Relaxed surfaces of GeB4O7 (P-1)

Miller indices refer to the conventional cell with roughly a = 8.5 Å, b = 6.6 Å, c = 6.1 Å, alpha = 83.6°, beta = 92.4°, gamma = 68.7°. A slab's termination, or an adsorbate's site, needn't be the most stable one. Unless it was free, the lattice is the bulk crystal's, which may come from another functional.

A (001) slab (16 B, 4 Ge and 28 O atoms), relaxed in r2SCAN with the first 24 atoms held:
48
Lattice="6.5764 0 0 3.0957 7.8108 0 0 0 24.1307" pbc="T T F"
O 2.528 1.096 9.452
O 4.544 2.192 9.902
B 3.182 2.165 10.002
O 6.8 2.694 10.22
B 5.491 3.126 10.167
O 5.211 4.459 10.325
Ge 4.429 7.551 10.316
O 2.529 3.187 10.642
B 7.793 3.561 10.603
B 6.204 5.36 10.733
O 7.496 4.866 10.899
O 5.929 6.645 10.952
O 2.747 1.306 13.179
O 7.757 3.084 13.232
B 2.473 2.591 13.397
B 7.46 4.389 13.527
O 6.148 4.764 13.488
Ge 4.247 0.4 13.814
O 3.465 3.492 13.805
O 8.453 5.257 13.911
B 3.186 4.824 13.963
B 5.494 5.785 14.129
O 4.132 5.759 14.229
O 6.149 6.855 14.679
O 6.352 3.082 6.918
O 1.303 1.269 7.007
B 1.045 2.565 7.149
O 4.765 4.8 7.139
B 6.067 4.389 7.186
O 7.077 5.262 7.53
Ge 2.83 0.4 7.597
O 2.05 3.462 7.552
B 8.372 4.803 7.668
B 4.11 5.766 7.858
O 2.749 5.72 7.971
O 4.765 6.812 8.455
O 3.911 1.139 15.676
O 5.927 2.231 16.16
B 4.566 2.185 16.272
B 6.881 3.148 16.462
Ge 5.847 7.55 16.534
O 1.6 2.689 16.601
O 6.626 4.489 16.579
B 2.61 3.562 16.945
O 3.911 3.151 16.992
B 7.632 5.386 16.982
O 7.373 6.682 17.124
O 2.325 4.869 17.213
